Relaxed surfaces of CoGa2Al6 (P-62m)

Miller indices refer to the conventional cell with roughly a = 6.9 Å, c = 3.5 Å. A slab's termination, or an adsorbate's site, needn't be the most stable one. Unless it was free, the lattice is the bulk crystal's, which may come from another functional.

A (10-10) slab (18 Al, 3 Co and 6 Ga atoms), relaxed in r2SCAN:
27
Lattice="3.5263 0 0 0 6.7895 0 0 0 30.0467" pbc="T T F"
Ga 1.763 3.355 7.012
Al 0 5.254 7.188
Al 1.763 0.883 7.684
Co 0 0.027 9.05
Al 0 2.562 9.153
Al 1.763 5.096 9.192
Al 1.763 0.855 10.525
Ga 1.763 3.409 11.131
Al 0 5.6 11.277
Al 0 2.188 12.898
Ga 1.763 0.029 13.038
Al 1.763 4.249 13.591
Al 1.763 1.752 15.023
Co 0 3.418 15.023
Al 0 5.888 15.023
Al 1.763 4.249 16.456
Ga 1.763 0.029 17.009
Al 0 2.188 17.148
Al 0 5.6 18.77
Ga 1.763 3.409 18.916
Al 1.763 0.855 19.521
Al 0 2.562 20.894
Al 1.763 5.096 20.855
Co 0 0.027 20.997
Al 1.763 0.883 22.363
Al 0 5.254 22.859
Ga 1.763 3.355 23.035

A (11-20) slab (24 Al, 4 Co and 8 Ga atoms), relaxed in r2SCAN with the first 15 atoms held:
36
Lattice="3.5263 0 0 0 11.7597 0 0 0 26.699" pbc="T T F"
Ga 1.763 1.96 11.236
Co 0 5.88 11.236
Ga 1.763 9.8 11.236
Al 0 0 12.168
Al 0 3.746 12.468
Al 0 8.013 12.468
Al 1.763 5.88 12.9
Al 1.763 1.44 13.799
Al 1.763 10.319 13.799
Co 0 0 14.631
Ga 1.763 3.92 14.631
Ga 1.763 7.84 14.631
Al 0 5.88 15.562
Al 0 2.133 15.863
Al 0 9.626 15.863
Al 1.763 1.398 7.063
Al 1.763 10.361 7.063
Ga 1.763 3.927 7.736
Ga 1.763 7.833 7.736
Co 0 0 7.9
Al 0 5.88 8.685
Al 0 2.15 9.133
Al 0 9.61 9.133
Al 1.763 0 9.544
Al 1.763 4.447 10.36
Al 1.763 7.313 10.36
Al 1.763 0 16.297
Al 1.763 4.402 17.142
Al 1.763 7.358 17.142
Co 0 5.88 17.987
Ga 1.763 1.955 18.236
Ga 1.763 9.805 18.236
Al 0 0 18.587
Al 0 3.73 19.148
Al 0 8.03 19.148
Al 1.763 5.88 19.567

A (10-12) slab (42 Al, 7 Co and 14 Ga atoms), relaxed in r2SCAN:
63
Lattice="6.7895 0 0 0 12.2771 0 0 0 25.3788" pbc="T T F"
Al 1.279 1.919 7.304
Al 2.086 10.87 7.524
Al 4.586 11.814 7.595
Ga 6.392 9.808 7.694
Co 0.121 12.143 7.752
Ga 6.67 4.141 7.914
Al 2.457 4.518 7.972
Al 5.563 6.636 8.053
Al 1.462 8.038 8.052
Al 3.975 8.868 8.217
Al 5.92 1.712 8.928
Ga 3.398 2.289 8.893
Co 3.313 6.609 9.012
Al 1.623 0.463 9.531
Al 0.922 5.978 9.492
Al 4.609 4.547 9.608
Al 6.043 11.392 9.94
Ga 3.433 10.878 10.016
Al 1.087 3.127 10.295
Ga 0.094 8.986 10.464
Al 2.633 8.438 10.581
Al 5.062 7.121 10.815
Al 4.305 0.926 11.075
Co 6.764 1.053 11.183
Al 2.725 5.799 11.382
Al 1.344 11.248 11.728
Ga 3.386 3.375 11.834
Ga 0.045 5.353 11.792
Al 4.741 9.59 12.031
Al 5.91 3.009 12.23
Al 1.762 1.519 12.689
Al 1.077 7.658 12.689
Co 3.501 7.658 12.689
Al 5.91 0.029 13.149
Al 4.741 5.725 13.348
Ga 3.386 11.941 13.544
Ga 0.045 9.962 13.587
Al 1.344 4.068 13.65
Al 2.725 9.516 13.997
Co 6.764 1.985 14.196
Al 4.305 2.113 14.304
Al 5.062 8.194 14.564
Al 2.633 6.878 14.797
Ga 0.094 6.33 14.915
Al 1.087 12.189 15.084
Al 6.043 3.924 15.439
Ga 3.433 4.438 15.363
Al 1.623 2.576 15.847
Al 4.609 10.768 15.771
Al 0.922 9.337 15.887
Co 3.313 8.707 16.367
Ga 3.398 0.75 16.486
Al 5.92 1.327 16.45
Al 3.975 6.447 17.162
Al 1.462 7.277 17.327
Al 5.563 8.68 17.326
Al 2.457 10.798 17.407
Ga 6.67 11.174 17.465
Co 0.121 3.173 17.627
Ga 6.392 5.508 17.685
Al 4.586 3.501 17.784
Al 2.086 4.446 17.855
Al 1.279 1.12 18.075

A (10-11) slab (24 Al, 4 Co and 8 Ga atoms), relaxed in r2SCAN with the first 14 atoms held:
36
Lattice="6.7895 0 0 3.3947 6.8562 0 0 0 25.7019" pbc="T T F"
Al 9.353 6.528 10.775
Ga 6.789 6.082 11.042
Al 4.326 1.814 11.546
Co 6.789 1.814 11.546
Ga 3.395 4.401 12.05
Al 5.958 3.956 12.318
Al 4.627 6.84 12.644
Al 1.663 2.721 13.058
Al 8.021 5.457 13.473
Al 5.958 1.485 13.799
Ga 3.395 1.04 14.066
Al 4.326 3.627 14.57
Co 6.789 3.627 14.57
Ga 3.395 6.215 15.074
Al 5.366 6.299 7.42
Al 1.236 1.987 7.581
Al 2.475 4.661 7.977
Ga 6.745 4.273 8.065
Al 4.4 0.021 8.438
Co 3.401 6.798 8.5
Ga 3.398 2.518 9.049
Al 5.949 2.093 9.317
Al 4.572 4.909 9.617
Al 1.633 0.853 10.054
Al 8.025 3.602 10.437
Al 5.963 5.77 15.225
Al 1.288 1.711 15.621
Al 8.595 4.408 15.89
Al 5.931 2.96 16.771
Ga 3.457 2.761 17.085
Co 6.801 5.089 17.313
Al 4.433 5.234 17.522
Al 2.754 0.435 17.642
Al 8.659 6.247 17.879
Ga 7.11 0.986 18.165
Al 8.077 3.414 18.378

A (0001) slab (36 Al, 6 Co and 12 Ga atoms), relaxed in r2SCAN:
54
Lattice="6.7895 0 0 0 11.7597 0 0 0 24.599" pbc="T T F"
Ga 6.08 3.589 6.772
Al 5.612 6.019 7.805
Ga 2.68 0.214 8.017
Al 5.157 1.381 8.083
Al 5.159 10.479 8.094
Al 3.749 3.619 8.241
Al 1.329 4.736 8.161
Al 1.296 7.258 8.184
Al 3.815 8.247 8.153
Al 1.071 2.226 8.44
Co 3.369 5.962 8.62
Co 0.275 0.055 8.693
Al 1.316 9.75 8.674
Al 5.155 5.959 10.447
Ga 3.624 2.031 10.501
Al 2.747 7.375 10.549
Ga 3.63 9.886 10.513
Al 1.857 0.097 10.63
Al 6.21 1.475 10.587
Ga 0.19 4.003 10.554
Al 2.729 4.533 10.577
Ga 0.195 7.907 10.619
Al 6.204 10.436 10.601
Al 4.86 3.839 12.242
Al 4.85 8.091 12.242
Co 0.214 0.08 12.344
Al 4.526 0.097 12.278
Al 1.131 5.976 12.321
Co 3.609 5.96 12.255
Al 1.455 2.211 12.357
Al 1.466 9.719 12.357
Ga 3.59 2.027 13.98
Al 2.809 4.557 13.998
Al 5.251 5.977 13.969
Al 2.815 7.355 14.012
Ga 3.585 9.882 14.045
Al 6.124 10.413 14.022
Al 6.142 1.495 14.05
Ga 0.235 4.006 14.086
Ga 0.229 7.911 14.098
Al 1.761 0.079 14.152
Al 4.711 3.87 15.925
Co 3.669 5.935 15.906
Co 6.764 0.082 15.979
Al 4.466 8.106 16.159
Al 4.69 1.379 16.415
Al 0.42 2.367 16.446
Al 0.354 9.499 16.358
Al 4.723 10.615 16.438
Al 1.765 4.599 16.504
Al 1.763 7.261 16.516
Ga 6.075 6.094 16.582
Al 2.217 0.139 16.794
Ga 2.685 9.469 17.827
